Relaxed point defects in GaN (P63mc)

Each is one defect in a periodic cell, named by the atoms that it adds and removes. Nearby atoms may have rearranged, and its site needn't be the most stable one. Unless it was free, the lattice is the bulk crystal's, which may come from another functional.

C in place of one N atom (CGa36N35, atomic moments summing to 0.8 μB), relaxed in r2SCAN:
72
Lattice="9.5494 0 0 4.7747 8.27 0 0 0 10.3666" pbc="T T T"
Ga 4.786 4.598 -0.001
C 9.575 1.854 1.927
N 7.948 4.619 1.947
N 11.143 4.599 1.95
N 6.385 7.32 1.949
N 3.185 1.829 1.951
N 6.381 1.84 1.952
N 4.771 4.584 1.951
N 12.744 7.349 1.953
N 9.563 7.354 1.952
Ga 1.584 0.871 2.605
Ga 4.781 0.911 2.596
Ga 7.957 0.903 2.638
Ga 3.177 3.67 2.59
Ga 6.373 3.685 2.588
Ga 9.52 3.686 2.6
Ga 4.787 6.421 2.589
Ga 7.97 6.433 2.594
Ga 11.144 6.431 2.596
N 4.79 0.923 4.542
N 3.192 3.677 4.541
N 6.377 3.681 4.54
N 4.787 6.433 4.542
N 7.974 6.438 4.545
N 11.155 6.439 4.543
N 1.615 0.911 4.561
N 7.962 0.917 4.573
N 9.558 3.696 4.56
Ga 3.199 1.842 5.186
Ga 6.374 1.85 5.191
Ga 9.57 1.849 5.175
Ga 4.783 4.596 5.183
Ga 7.965 4.603 5.187
Ga 11.154 4.602 5.185
Ga 6.379 7.347 5.189
Ga 12.748 7.347 5.193
Ga 9.563 7.355 5.187
N 3.198 1.839 7.133
N 6.374 1.842 7.137
N 9.561 1.84 7.126
N 4.783 4.594 7.136
N 7.961 4.598 7.133
N 11.155 4.599 7.133
N 6.376 7.344 7.135
N 12.744 7.348 7.139
N 9.562 7.353 7.137
Ga 1.604 0.916 7.76
Ga 4.786 0.921 7.777
Ga 7.971 0.921 7.762
Ga 3.191 3.675 7.775
Ga 6.376 3.679 7.777
Ga 9.557 3.681 7.758
Ga 4.786 6.431 7.779
Ga 7.969 6.433 7.775
Ga 11.153 6.433 7.778
N 1.622 0.914 9.697
N 4.794 0.927 9.73
N 7.971 0.923 9.708
N 3.195 3.679 9.728
N 6.38 3.683 9.729
N 9.564 3.7 9.694
N 4.79 6.436 9.731
N 7.977 6.441 9.723
N 11.159 6.442 9.73
Ga 9.58 1.854 10.345
Ga 3.192 1.838 10.359
Ga 6.39 1.844 10.36
Ga 7.977 4.602 10.362
Ga 11.148 4.599 10.359
Ga 6.384 7.358 10.363
Ga 9.564 7.358 10.364
Ga 12.751 7.364 10.362

C in place of one N atom (CGa70N69, charge -1), relaxed in r2SCAN:
140
Lattice="9.5494 5.5133 -5.1833 3.1831 11.0267 5.1833 11.1409 -2.7567 5.1833" pbc="T T T"
N 7.934 4.571 -3.231
N 11.16 4.574 -3.233
C 9.547 7.351 -3.231
Ga 6.358 3.668 -2.593
Ga 9.548 3.691 -2.602
Ga 7.974 6.442 -2.599
Ga 11.121 6.445 -2.599
N 1.602 0.914 -0.675
N 6.358 3.668 -0.639
N 9.548 3.676 -0.644
N 12.737 3.67 -0.645
N 15.915 3.673 -0.644
N 7.939 6.421 -0.619
N 11.159 6.421 -0.619
N 14.333 6.429 -0.637
N 9.549 9.209 -0.619
N 12.732 9.188 -0.64
N 11.143 11.953 -0.637
Ga 3.173 1.831 0.006
Ga 6.363 1.835 0
Ga 9.547 1.84 -0.012
Ga 12.734 1.837 -0.009
Ga 4.767 4.59 0.001
Ga 7.951 4.593 -0.005
Ga 11.143 4.593 -0.006
Ga 14.325 4.591 -0.002
Ga 17.516 4.588 0.004
Ga 6.361 7.347 -0.005
Ga 12.734 7.348 -0.003
Ga 15.924 7.348 -0.001
Ga 9.549 7.351 -0.031
Ga 7.958 10.111 -0.006
Ga 11.139 10.111 -0.003
Ga 14.323 10.107 -0.007
Ga 12.734 12.873 -0.001
N 4.782 -0.922 1.949
N 9.548 1.838 1.938
N 12.735 1.839 1.94
N 14.312 4.594 1.949
N 9.549 7.352 1.942
N 14.324 10.108 1.946
N 17.504 10.116 1.946
N 9.542 12.856 1.95
N 15.92 12.859 1.946
N 3.213 1.831 1.955
N 6.376 1.836 1.952
N 15.907 1.833 1.951
N 1.6 4.625 1.954
N 4.773 4.594 1.954
N 7.956 4.591 1.953
N 11.138 4.59 1.951
N 17.475 4.587 1.952
N 6.361 7.352 1.952
N 12.735 7.353 1.954
N 15.917 7.351 1.95
N 19.09 7.379 1.95
N 7.951 10.108 1.951
N 11.143 10.111 1.954
N 12.732 12.866 1.95
Ga 4.783 0.917 2.592
Ga 7.964 0.917 2.59
Ga 11.141 0.921 2.576
Ga 14.318 0.916 2.591
Ga 3.17 3.669 2.584
Ga 6.364 3.674 2.588
Ga 9.547 3.673 2.587
Ga 12.727 3.673 2.59
Ga 15.905 3.673 2.59
Ga 4.772 6.432 2.588
Ga 7.959 6.434 2.58
Ga 11.137 6.432 2.579
Ga 14.326 6.431 2.585
Ga 17.519 6.424 2.581
Ga 20.691 6.41 2.584
Ga 6.362 9.19 2.587
Ga 9.547 9.187 2.579
Ga 12.733 9.19 2.585
Ga 15.917 9.188 2.583
Ga 19.097 9.196 2.585
Ga 7.952 11.943 2.59
Ga 11.14 11.949 2.586
Ga 14.323 11.948 2.583
Ga 17.51 11.948 2.584
Ga 15.92 14.699 2.586
N 9.538 -1.845 4.507
N 7.964 0.916 4.541
N 11.142 0.929 4.507
N 14.319 0.915 4.543
N 6.367 3.674 4.543
N 9.55 3.675 4.539
N 12.732 3.676 4.542
N 15.906 3.671 4.545
N 4.775 6.433 4.543
N 7.959 6.432 4.537
N 11.142 6.431 4.535
N 14.325 6.43 4.537
N 17.508 6.43 4.539
N 3.184 9.194 4.541
N 6.367 9.188 4.539
N 9.55 9.189 4.535
N 12.732 9.188 4.536
N 15.917 9.188 4.534
N 19.097 9.194 4.539
N 7.958 11.944 4.542
N 11.14 11.946 4.537
N 14.325 11.945 4.534
N 17.508 11.945 4.535
N 20.689 11.946 4.539
Ga 11.139 -0.919 5.205
Ga 9.562 1.832 5.185
Ga 12.721 1.832 5.189
Ga 7.96 4.594 5.177
Ga 11.141 4.594 5.179
Ga 14.32 4.594 5.183
Ga 12.733 7.349 5.172
Ga 15.917 7.348 5.172
Ga 6.368 7.353 5.177
Ga 9.551 7.352 5.173
Ga 4.776 10.122 5.186
Ga 7.957 10.108 5.179
Ga 11.139 10.109 5.172
Ga 14.324 10.107 5.171
Ga 17.508 10.11 5.174
Ga 20.688 10.11 5.182
Ga 19.098 12.864 5.182
Ga 22.281 12.876 5.187
N 11.141 4.604 7.132
N 14.327 4.605 7.135
N 12.733 7.349 7.121
N 9.552 7.353 7.127
N 15.915 7.351 7.122
N 11.139 10.11 7.121
N 14.323 10.108 7.117
N 17.509 10.11 7.123
Ga 12.734 3.686 7.775
Ga 11.143 6.437 7.772
Ga 14.325 6.44 7.773
Ga 9.554 9.189 7.772
Ga 12.731 9.189 7.76
Ga 15.917 9.19 7.76

C in place of one N atom (CGa70N69, charge +1, atomic moments summing to 1.5 μB), loosely relaxed in r2SCAN:
140
Lattice="9.5494 5.5133 -5.1833 3.1831 11.0267 5.1833 11.1409 -2.7567 5.1833" pbc="T T T"
N 7.953 4.597 -3.226
N 11.154 4.572 -3.24
C 9.543 7.37 -3.233
Ga 6.355 3.672 -2.587
Ga 9.551 3.673 -2.594
Ga 7.919 6.431 -2.563
Ga 11.173 6.402 -2.613
N 1.618 0.903 -0.677
N 11.136 6.432 -0.652
N 6.362 3.675 -0.638
N 9.546 3.674 -0.642
N 12.73 3.677 -0.645
N 15.917 3.675 -0.637
N 7.942 6.425 -0.62
N 14.321 6.433 -0.64
N 9.544 9.205 -0.617
N 12.727 9.192 -0.641
N 11.142 11.949 -0.635
Ga 3.191 1.834 -0.014
Ga 6.37 1.835 0.001
Ga 9.549 1.832 -0.006
Ga 12.731 1.836 -0.01
Ga 4.77 4.594 0.001
Ga 7.955 4.583 0.006
Ga 11.137 4.589 -0.007
Ga 14.322 4.595 -0.004
Ga 17.51 4.594 -0.001
Ga 6.353 7.358 0.006
Ga 9.543 7.358 -0.004
Ga 12.732 7.357 -0.006
Ga 15.915 7.353 -0.001
Ga 7.95 10.117 0.008
Ga 11.142 10.115 0.008
Ga 14.324 10.108 -0.001
Ga 12.737 12.865 0
N 4.78 -0.92 1.949
N 3.202 1.837 1.943
N 9.55 1.839 1.949
N 12.732 1.841 1.946
N 11.137 4.6 1.945
N 14.314 4.598 1.948
N 9.546 7.353 1.947
N 12.724 7.352 1.946
N 17.5 10.113 1.948
N 15.915 12.857 1.947
N 6.37 1.841 1.952
N 15.914 1.84 1.951
N 1.587 4.604 1.956
N 4.768 4.593 1.952
N 7.955 4.594 1.954
N 17.485 4.595 1.954
N 6.362 7.351 1.953
N 15.908 7.352 1.95
N 19.082 7.377 1.95
N 7.954 10.111 1.956
N 11.14 10.11 1.957
N 14.319 10.107 1.95
N 9.552 12.866 1.953
N 12.731 12.866 1.952
Ga 4.79 0.912 2.593
Ga 7.96 0.92 2.593
Ga 11.142 0.915 2.574
Ga 14.32 0.918 2.588
Ga 3.175 3.675 2.593
Ga 6.362 3.678 2.594
Ga 9.548 3.677 2.589
Ga 12.726 3.677 2.589
Ga 15.893 3.673 2.596
Ga 4.772 6.431 2.594
Ga 7.955 6.434 2.589
Ga 11.135 6.436 2.592
Ga 14.316 6.435 2.588
Ga 17.499 6.44 2.59
Ga 20.661 6.459 2.618
Ga 6.365 9.189 2.59
Ga 9.547 9.191 2.59
Ga 12.729 9.19 2.592
Ga 15.911 9.192 2.587
Ga 19.091 9.209 2.592
Ga 7.956 11.947 2.592
Ga 11.142 11.946 2.596
Ga 14.323 11.943 2.588
Ga 17.508 11.948 2.586
Ga 15.932 14.687 2.586
N 9.553 -1.838 4.536
N 7.96 0.916 4.547
N 11.143 0.916 4.534
N 14.321 0.918 4.542
N 6.366 3.675 4.544
N 9.553 3.674 4.541
N 12.728 3.672 4.543
N 15.91 3.674 4.545
N 4.775 6.431 4.544
N 7.964 6.429 4.54
N 11.14 6.431 4.543
N 14.317 6.428 4.539
N 17.508 6.433 4.54
N 3.184 9.191 4.546
N 6.375 9.181 4.541
N 9.553 9.186 4.542
N 12.731 9.184 4.543
N 15.916 9.186 4.54
N 19.099 9.192 4.542
N 7.966 11.943 4.543
N 11.141 11.943 4.547
N 14.324 11.943 4.541
N 17.507 11.949 4.538
N 20.693 11.947 4.549
Ga 11.178 -0.944 5.15
Ga 9.551 1.837 5.183
Ga 12.731 1.835 5.186
Ga 7.959 4.594 5.181
Ga 11.14 4.597 5.185
Ga 14.318 4.594 5.182
Ga 6.372 7.345 5.179
Ga 12.73 7.349 5.181
Ga 15.91 7.347 5.17
Ga 9.55 7.351 5.184
Ga 4.787 10.099 5.169
Ga 7.964 10.104 5.179
Ga 11.141 10.105 5.181
Ga 14.322 10.104 5.172
Ga 17.507 10.111 5.171
Ga 20.689 10.107 5.184
Ga 19.096 12.863 5.181
Ga 22.284 12.865 5.184
N 11.139 4.6 7.137
N 14.321 4.592 7.134
N 12.733 7.348 7.136
N 15.915 7.34 7.12
N 9.551 7.353 7.136
N 11.143 10.109 7.137
N 14.33 10.104 7.128
N 17.514 10.112 7.122
Ga 15.928 9.179 7.747
Ga 12.726 3.687 7.783
Ga 11.14 6.437 7.779
Ga 14.325 6.432 7.774
Ga 9.553 9.188 7.776
Ga 12.736 9.188 7.761

Pd in place of one Ga atom (Ga35N36Pd, charge -1, atomic moments summing to 1.7 μB), loosely relaxed in r2SCAN:
72
Lattice="9.5494 0 0 4.7747 8.27 0 0 0 10.3666" pbc="T T T"
Pd 9.629 1.779 0.187
N 3.172 1.839 1.935
N 6.358 1.841 1.947
N 4.772 4.598 1.949
N 6.36 7.368 1.937
N 9.548 7.355 1.945
N 12.729 7.363 1.948
N 7.952 4.61 1.954
N 11.135 4.603 1.952
N 9.508 1.881 2.313
Ga 1.583 0.932 2.613
Ga 4.766 0.925 2.571
Ga 7.924 0.919 2.638
Ga 3.174 3.677 2.576
Ga 6.369 3.678 2.583
Ga 9.538 3.725 2.647
Ga 4.772 6.443 2.576
Ga 7.949 6.445 2.576
Ga 11.142 6.438 2.579
N 4.78 0.922 4.525
N 3.188 3.684 4.529
N 6.372 3.68 4.537
N 4.777 6.434 4.529
N 7.963 6.438 4.529
N 11.145 6.438 4.534
N 1.618 0.911 4.572
N 7.932 0.906 4.591
N 9.555 3.723 4.597
Ga 9.55 1.848 5.135
Ga 3.199 1.846 5.172
Ga 6.359 1.844 5.19
Ga 4.78 4.598 5.176
Ga 7.956 4.61 5.196
Ga 11.154 4.609 5.194
Ga 6.372 7.345 5.172
Ga 12.734 7.345 5.189
Ga 9.554 7.356 5.175
N 3.209 1.847 7.107
N 6.363 1.842 7.129
N 9.555 1.829 7.097
N 4.78 4.589 7.128
N 7.955 4.591 7.136
N 11.157 4.594 7.134
N 6.371 7.319 7.106
N 9.554 7.348 7.129
N 12.738 7.331 7.128
Ga 1.606 0.907 7.708
Ga 4.78 0.919 7.778
Ga 7.97 0.915 7.751
Ga 3.19 3.671 7.773
Ga 6.371 3.672 7.779
Ga 9.557 3.654 7.765
Ga 4.781 6.426 7.771
Ga 7.962 6.425 7.78
Ga 11.146 6.427 7.782
N 1.74 0.832 9.585
N 4.797 0.921 9.725
N 7.885 0.864 9.656
N 3.196 3.678 9.724
N 6.373 3.679 9.729
N 9.563 3.758 9.677
N 4.785 6.425 9.723
N 7.977 6.419 9.723
N 11.15 6.43 9.728
Ga 3.184 1.829 10.337
Ga 6.384 7.356 10.336
Ga 6.398 1.837 10.357
Ga 4.783 4.593 10.363
Ga 7.981 4.58 10.362
Ga 11.142 4.587 10.361
Ga 9.557 7.352 10.355
Ga 12.743 7.359 10.354

Pd in place of one Ga atom (Ga35N36Pd, charge +1, atomic moments summing to 1.7 μB), loosely relaxed in r2SCAN:
72
Lattice="9.5494 0 0 4.7747 8.27 0 0 0 10.3666" pbc="T T T"
Ga 3.209 1.85 0.02
Ga 6.353 1.862 0.006
Ga 4.768 4.589 0.004
Ga 7.919 4.626 0.02
Ga 11.163 4.608 0.019
Ga 6.376 7.297 0.021
Ga 9.552 7.35 0.005
Ga 12.747 7.323 0.005
N 6.388 1.841 1.946
N 12.75 7.363 1.946
N 3.204 1.838 1.956
N 4.779 4.592 1.951
N 7.961 4.601 1.959
N 11.155 4.606 1.956
N 6.377 7.346 1.959
N 9.558 7.352 1.95
N 9.605 1.865 2.055
Ga 1.644 0.899 2.62
Ga 4.794 0.916 2.593
Ga 7.962 0.917 2.604
Ga 3.191 3.677 2.604
Ga 6.371 3.681 2.598
Ga 9.561 3.725 2.619
Ga 4.785 6.427 2.597
Ga 7.971 6.436 2.605
Ga 11.151 6.445 2.593
N 4.785 0.921 4.54
N 7.972 0.925 4.549
N 3.189 3.678 4.55
N 6.371 3.682 4.543
N 4.784 6.431 4.542
N 7.968 6.437 4.549
N 11.15 6.438 4.54
N 1.608 0.916 4.561
N 9.557 3.689 4.56
Ga 3.198 1.842 5.185
Ga 6.369 1.847 5.17
Ga 9.567 1.847 5.175
Ga 4.779 4.596 5.186
Ga 7.957 4.602 5.183
Ga 11.153 4.603 5.185
Ga 6.373 7.345 5.183
Ga 12.743 7.345 5.169
Ga 9.558 7.355 5.182
N 3.182 1.833 7.139
N 6.356 1.842 7.121
N 9.551 1.835 7.138
N 4.768 4.586 7.137
N 7.946 4.594 7.133
N 11.139 4.592 7.14
N 6.363 7.338 7.134
N 9.549 7.348 7.134
N 12.733 7.336 7.12
Ga 1.595 0.903 7.74
Ga 7.944 0.908 7.694
Ga 9.539 3.682 7.739
Ga 4.774 0.914 7.761
Ga 3.179 3.671 7.772
Ga 6.36 3.675 7.767
Ga 4.774 6.422 7.766
Ga 7.959 6.43 7.767
Ga 11.139 6.43 7.761
N 7.896 0.882 9.646
N 1.661 0.841 9.712
N 4.782 0.915 9.72
N 3.175 3.67 9.727
N 6.363 3.681 9.724
N 9.517 3.774 9.706
N 4.779 6.424 9.723
N 7.97 6.438 9.719
N 11.144 6.437 9.72
Pd 9.543 1.832 10.354

Pd in place of one Ga atom (Ga35N36Pd, charge +3), loosely relaxed in r2SCAN:
72
Lattice="9.5494 0 0 4.7747 8.27 0 0 0 10.3666" pbc="T T T"
Ga 3.246 1.895 0.037
Ga 6.312 1.887 0.032
Ga 4.791 4.606 0.011
Ga 7.917 4.628 0.022
Ga 11.212 4.617 0.026
Ga 6.375 7.295 0.03
Ga 12.743 7.284 0.031
Ga 9.552 7.352 0.017
N 9.564 1.818 1.94
N 7.961 4.59 1.948
N 11.153 4.589 1.95
N 3.197 1.841 1.958
N 6.366 1.84 1.955
N 4.781 4.593 1.954
N 6.375 7.339 1.954
N 9.556 7.349 1.955
N 12.737 7.338 1.955
Ga 1.662 0.877 2.609
Ga 4.782 0.906 2.614
Ga 7.902 0.877 2.611
Ga 3.198 3.678 2.614
Ga 6.365 3.679 2.612
Ga 9.554 3.733 2.606
Ga 4.782 6.421 2.613
Ga 7.973 6.43 2.609
Ga 11.135 6.43 2.61
N 1.595 0.922 4.539
N 7.968 0.922 4.54
N 9.556 3.672 4.538
N 4.781 0.92 4.553
N 3.193 3.68 4.553
N 6.373 3.679 4.553
N 4.784 6.435 4.554
N 7.965 6.434 4.551
N 11.147 6.435 4.55
Ga 3.197 1.848 5.177
Ga 6.365 1.847 5.176
Ga 9.556 1.838 5.167
Ga 4.782 4.598 5.189
Ga 7.956 4.6 5.177
Ga 11.158 4.599 5.175
Ga 6.372 7.344 5.18
Ga 12.74 7.34 5.175
Ga 9.555 7.353 5.186
N 3.184 1.841 7.14
N 6.363 1.841 7.139
N 9.547 1.833 7.135
N 4.779 4.595 7.138
N 7.958 4.595 7.141
N 11.147 4.594 7.137
N 12.735 7.345 7.136
N 6.368 7.353 7.145
N 9.551 7.35 7.136
Ga 1.6 0.92 7.704
Ga 7.944 0.909 7.693
Ga 9.554 3.682 7.69
Ga 4.775 0.912 7.75
Ga 3.194 3.681 7.762
Ga 6.363 3.68 7.764
Ga 4.778 6.427 7.763
Ga 7.967 6.436 7.758
Ga 11.136 6.433 7.751
N 1.62 0.939 9.734
N 4.774 0.914 9.716
N 7.912 0.901 9.716
N 3.202 3.687 9.72
N 6.376 3.682 9.721
N 9.571 3.7 9.698
N 4.784 6.444 9.722
N 7.973 6.442 9.715
N 11.137 6.436 9.715
Pd 9.528 1.832 10.335

Pd in place of one Ga atom (Ga35N36Pd, charge -3), loosely relaxed in r2SCAN:
72
Lattice="9.5494 0 0 4.7747 8.27 0 0 0 10.3666" pbc="T T T"
Ga 3.109 1.842 0
Ga 6.329 7.42 0.002
Pd 9.995 1.595 0.336
N 6.364 1.837 1.943
N 4.78 4.593 1.946
N 7.959 4.599 1.943
N 9.564 7.344 1.947
N 3.242 1.839 1.98
N 11.148 4.598 1.956
N 6.393 7.303 1.982
N 12.734 7.347 1.953
N 9.462 1.888 2.388
Ga 1.563 0.938 2.476
Ga 4.795 0.912 2.577
Ga 7.922 0.908 2.612
Ga 3.185 3.669 2.571
Ga 6.381 3.668 2.571
Ga 9.542 3.713 2.61
Ga 4.78 6.436 2.571
Ga 7.975 6.42 2.576
Ga 11.153 6.426 2.573
N 1.631 0.905 4.524
N 4.797 0.907 4.534
N 3.193 3.69 4.527
N 6.375 3.677 4.534
N 4.773 6.427 4.526
N 7.983 6.428 4.531
N 11.148 6.435 4.537
N 7.919 0.891 4.584
N 9.561 3.735 4.583
Ga 3.201 1.838 5.133
Ga 9.555 1.843 5.072
Ga 6.38 7.348 5.131
Ga 6.365 1.837 5.2
Ga 4.784 4.597 5.178
Ga 7.964 4.606 5.2
Ga 11.155 4.606 5.197
Ga 12.735 7.344 5.195
Ga 9.561 7.351 5.195
N 6.356 1.844 7.131
N 9.544 1.839 7.051
N 3.221 1.86 7.062
N 4.782 4.59 7.124
N 7.948 4.597 7.132
N 11.16 4.599 7.13
N 6.367 7.304 7.058
N 12.737 7.331 7.128
N 9.551 7.351 7.147
Ga 1.6 0.911 7.637
Ga 4.765 0.929 7.811
Ga 7.976 0.924 7.789
Ga 3.188 3.665 7.772
Ga 6.372 3.671 7.788
Ga 9.554 3.654 7.793
Ga 4.786 6.432 7.771
Ga 7.945 6.435 7.81
Ga 11.148 6.427 7.814
N 1.895 0.742 9.434
N 7.881 0.878 9.662
N 3.202 3.69 9.714
N 6.369 3.68 9.731
N 9.553 3.784 9.663
N 4.775 6.419 9.713
N 7.947 6.425 9.746
N 11.156 6.43 9.75
N 4.783 0.943 9.751
Ga 6.413 1.823 10.342
Ga 8 4.573 10.341
Ga 11.113 4.555 10.35
Ga 9.545 7.358 10.342
Ga 12.757 7.407 10.347
Ga 4.783 4.597 10.354

Pd in place of one Ga atom (Ga35N36Pd, charge -2, atomic moments summing to 0.9 μB), loosely relaxed in r2SCAN:
72
Lattice="9.5494 0 0 4.7747 8.27 0 0 0 10.3666" pbc="T T T"
Pd 9.605 1.599 0.335
N 3.188 1.839 1.929
N 6.37 1.84 1.933
N 4.781 4.596 1.945
N 7.961 4.611 1.944
N 11.148 4.609 1.941
N 9.557 7.356 1.941
N 6.381 7.345 1.958
N 12.733 7.35 1.951
N 9.54 1.891 2.43
Ga 1.597 0.917 2.592
Ga 4.779 0.926 2.562
Ga 7.949 0.915 2.604
Ga 3.179 3.677 2.566
Ga 6.383 3.677 2.57
Ga 9.553 3.738 2.626
Ga 4.78 6.442 2.573
Ga 7.964 6.438 2.574
Ga 11.149 6.437 2.572
N 4.788 0.924 4.52
N 3.195 3.688 4.523
N 6.379 3.684 4.528
N 4.784 6.437 4.527
N 7.973 6.442 4.529
N 11.149 6.444 4.529
N 1.643 0.908 4.569
N 7.931 0.904 4.576
N 9.563 3.747 4.59
Ga 9.562 1.858 5.087
Ga 3.207 1.849 5.17
Ga 6.368 1.845 5.18
Ga 4.787 4.602 5.17
Ga 7.964 4.616 5.197
Ga 11.161 4.617 5.196
Ga 6.382 7.351 5.171
Ga 9.56 7.359 5.179
Ga 12.738 7.35 5.181
N 9.559 1.849 7.063
N 3.213 1.855 7.104
N 6.36 1.853 7.115
N 4.785 4.596 7.12
N 7.95 4.608 7.127
N 11.168 4.607 7.128
N 6.372 7.332 7.103
N 12.743 7.335 7.114
N 9.557 7.355 7.132
Ga 1.594 0.927 7.712
Ga 7.981 0.929 7.727
Ga 4.783 0.928 7.782
Ga 3.192 3.68 7.773
Ga 6.377 3.681 7.776
Ga 9.558 3.671 7.784
Ga 4.785 6.436 7.769
Ga 7.958 6.437 7.798
Ga 11.154 6.435 7.797
N 1.738 0.848 9.579
N 7.876 0.865 9.609
N 4.796 0.936 9.725
N 3.2 3.689 9.72
N 6.376 3.69 9.723
N 9.558 3.818 9.655
N 4.786 6.425 9.714
N 7.956 6.453 9.736
N 11.167 6.451 9.736
Ga 3.168 1.839 10.326
Ga 6.418 1.841 10.333
Ga 8.002 4.594 10.34
Ga 11.12 4.589 10.338
Ga 9.56 7.358 10.343
Ga 4.787 4.6 10.355
Ga 6.351 7.402 10.354
Ga 12.767 7.396 10.351

Pd in place of one Ga atom (Ga35N36Pd, atomic moments summing to 2.5 μB), relaxed in r2SCAN:
72
Lattice="9.5494 0 0 4.7747 8.27 0 0 0 10.3666" pbc="T T T"
Ga 3.207 1.85 0.006
Ga 6.353 1.848 0.006
Pd 9.547 1.835 0.011
Ga 7.954 4.61 0.002
Ga 11.163 4.606 0.005
Ga 6.38 7.337 0.003
Ga 12.735 7.332 0.006
N 4.78 4.594 1.95
N 9.554 7.349 1.947
N 3.188 1.837 1.954
N 6.369 1.837 1.954
N 7.963 4.594 1.952
N 11.146 4.594 1.954
N 6.372 7.349 1.954
N 12.737 7.349 1.955
N 9.553 1.836 2.11
Ga 1.614 0.907 2.614
Ga 4.779 0.915 2.588
Ga 7.944 0.908 2.616
Ga 3.188 3.675 2.59
Ga 6.371 3.676 2.59
Ga 9.553 3.695 2.614
Ga 4.78 6.431 2.591
Ga 7.964 6.432 2.588
Ga 11.143 6.432 2.588
N 4.782 0.92 4.537
N 3.193 3.68 4.539
N 6.372 3.679 4.539
N 4.782 6.433 4.541
N 7.966 6.435 4.539
N 11.147 6.435 4.538
N 1.607 0.917 4.564
N 7.958 0.918 4.566
N 9.557 3.688 4.564
Ga 3.197 1.844 5.181
Ga 6.366 1.844 5.181
Ga 9.557 1.842 5.179
Ga 4.782 4.597 5.183
Ga 7.959 4.601 5.182
Ga 11.154 4.601 5.181
Ga 6.374 7.347 5.183
Ga 12.738 7.346 5.181
Ga 9.556 7.354 5.181
N 3.193 1.842 7.126
N 6.36 1.843 7.126
N 9.551 1.834 7.139
N 4.779 4.594 7.134
N 7.953 4.597 7.128
N 11.153 4.596 7.126
N 6.369 7.34 7.128
N 9.553 7.35 7.133
N 12.737 7.339 7.126
Ga 1.605 0.913 7.747
Ga 7.948 0.911 7.744
Ga 9.553 3.685 7.746
Ga 4.777 0.918 7.772
Ga 3.188 3.675 7.772
Ga 6.369 3.675 7.772
Ga 4.778 6.43 7.773
Ga 7.962 6.431 7.775
Ga 11.144 6.43 7.773
N 7.84 0.85 9.674
N 1.716 0.858 9.677
N 4.78 0.919 9.723
N 3.195 3.681 9.726
N 6.373 3.679 9.726
N 9.56 3.811 9.674
N 4.782 6.434 9.727
N 7.968 6.436 9.722
N 11.145 6.433 9.723
Ga 4.783 4.597 10.365
Ga 9.555 7.352 10.361

Pd in place of one Ga atom (Ga35N36Pd, charge +2, atomic moments summing to 0.8 μB), loosely relaxed in r2SCAN:
72
Lattice="9.5494 0 0 4.7747 8.27 0 0 0 10.3666" pbc="T T T"
Ga 3.235 1.858 0.02
Ga 6.352 1.871 0.021
Ga 4.787 4.584 0.004
Ga 7.922 4.634 0.025
Ga 11.205 4.621 0.026
Ga 6.389 7.282 0.018
Ga 9.564 7.349 0.009
Ga 12.765 7.292 0.019
N 4.785 4.589 1.949
N 12.752 7.35 1.95
N 3.199 1.838 1.951
N 6.378 1.842 1.951
N 9.564 1.868 1.952
N 7.958 4.606 1.956
N 11.162 4.603 1.953
N 6.377 7.345 1.951
N 9.564 7.351 1.95
Ga 1.643 0.893 2.593
Ga 4.79 0.911 2.6
Ga 7.93 0.898 2.6
Ga 3.199 3.677 2.605
Ga 6.372 3.681 2.606
Ga 9.556 3.741 2.601
Ga 4.789 6.42 2.601
Ga 7.975 6.44 2.605
Ga 11.151 6.44 2.602
N 1.599 0.923 4.534
N 4.79 0.921 4.544
N 7.98 0.924 4.539
N 3.197 3.678 4.548
N 6.379 3.678 4.549
N 9.563 3.678 4.539
N 4.791 6.429 4.542
N 7.975 6.436 4.547
N 11.156 6.437 4.546
Ga 3.204 1.844 5.171
Ga 6.376 1.845 5.174
Ga 9.566 1.846 5.176
Ga 4.787 4.594 5.186
Ga 7.965 4.6 5.178
Ga 11.161 4.6 5.177
Ga 6.378 7.342 5.17
Ga 12.751 7.343 5.169
Ga 9.565 7.354 5.183
N 3.196 1.831 7.131
N 6.379 1.833 7.136
N 9.566 1.833 7.146
N 4.785 4.583 7.136
N 7.966 4.59 7.136
N 11.152 4.59 7.138
N 6.377 7.335 7.124
N 9.562 7.347 7.133
N 12.749 7.338 7.127
Ga 1.619 0.896 7.714
Ga 7.965 0.902 7.704
Ga 9.558 3.684 7.728
Ga 4.789 0.909 7.754
Ga 3.196 3.67 7.763
Ga 6.375 3.673 7.765
Ga 4.789 6.417 7.762
Ga 7.976 6.43 7.76
Ga 11.149 6.431 7.754
N 1.667 0.844 9.701
N 4.798 0.913 9.716
N 7.938 0.881 9.707
N 3.193 3.668 9.72
N 6.383 3.676 9.721
N 9.547 3.764 9.733
N 4.796 6.418 9.719
N 7.987 6.437 9.713
N 11.157 6.44 9.715
Pd 9.566 1.846 10.32
